Li3SO4F (P-43m)

Li3SO4F was modelled from Ag3SO4F (P-43m; itself a constructed crystal) by replacing Ag by Li.

Method
We optimised the atoms and lattice with plane-wave r2SCAN in VASP, keeping the symmetry. We then ran the hybrid HSE06 (VASP) on the result. For comparison we relaxed it with PBEsol (VASP).

Computing times, on virtual CPUs of a shared Intel Xeon server
Method | k-points | One run
r2SCAN (VASP) | 7×7×7 | not given
PBEsol (VASP) | 7×7×7 | not given
TPSS (VASP) | 7×7×7 | not given
MGGAC (VASP) | 7×7×7 | not given
B3LYP (Quantum ESPRESSO) | 4×4×4 | 3.3 min on 16 CPUs
HSE06 (VASP) | 4×4×4 | not given
HSE06+BSE (VASP) | 7×7×7 | not given
One run is the wall time to compute the 9-atom cell from scratch, at fixed geometry with those k-points, plus any analysis of its bands, orbitals and charges, which differs between methods. The time of a method with +BSE in its name includes its semilocal bands and screening, but not the run whose gap it borrows.

A machine-learned potential finds that this structure, once disturbed, distorts and gains at least 70 meV per atom. The formation energy's elemental references include the S8 molecule.

Structure
data_Li3SO4F
_symmetry_space_group_name_H-M 'P-43m'
_symmetry_Int_Tables_number 215
_cell_length_a 4.471
_cell_length_b 4.471
_cell_length_c 4.471
_cell_angle_alpha 90
_cell_angle_beta 90
_cell_angle_gamma 90
loop_
_atom_site_label
_atom_site_fract_x
_atom_site_fract_y
_atom_site_fract_z
O1 0.1902 0.1902 0.1902
F1 0.5 0.5 0.5
S1 0 0 0
Li1 0 0.5 0.5

Li has 2 F at 2.24 and 4 O at 2.14 Å; S has 4 O at 1.47 Å.

Properties
Band gap (eV): r2SCAN gives 7.40, HSE06 gives 8.56, PBEsol gives 6.36
Formation energy (eV/atom): r2SCAN gives −2.243, PBEsol gives −2.128
Volume per atom (Å³): r2SCAN gives 9.93, PBEsol gives 10.06
Harmonic-mean electron mass (m_e): r2SCAN gives 0.702, PBEsol gives 0.694

In r2SCAN the gap is indirect; the valence edge is mainly O p and F p; the conduction edge is mainly O s and Li s. Excitons were added by the Bethe-Salpeter equation (HSE06+BSE, in VASP), on r2SCAN bands moved rigidly to the gap of HSE06. In tests, such excitons' binding energies lay 10 to 90% above those of published calculations. The ions are held still. In a polar crystal their screening weakens the real binding, at times severalfold if it is well under 1 eV. The equation's k-mesh and limited bands can put its refractive index 5% off, or 10% near the absorption edge. HSE06's gap is often 1 to 3 eV too narrow in a wide-gap crystal, and about 1 eV in a thin film, which puts the excitons too low by as much, and an index up to 15% too high. In HSE06+BSE, the lowest direct exciton's binding energy is 2.15 eV, the lowest bright exciton's energy is 7.59 eV and the mean refractive index at 589 nm is 1.59. The binding energy counts from the smallest direct gap, and that exciton is dark or weak.

Stability
At 0 K, local-orbital PBEsol in the program SIESTA finds it unstable against strain.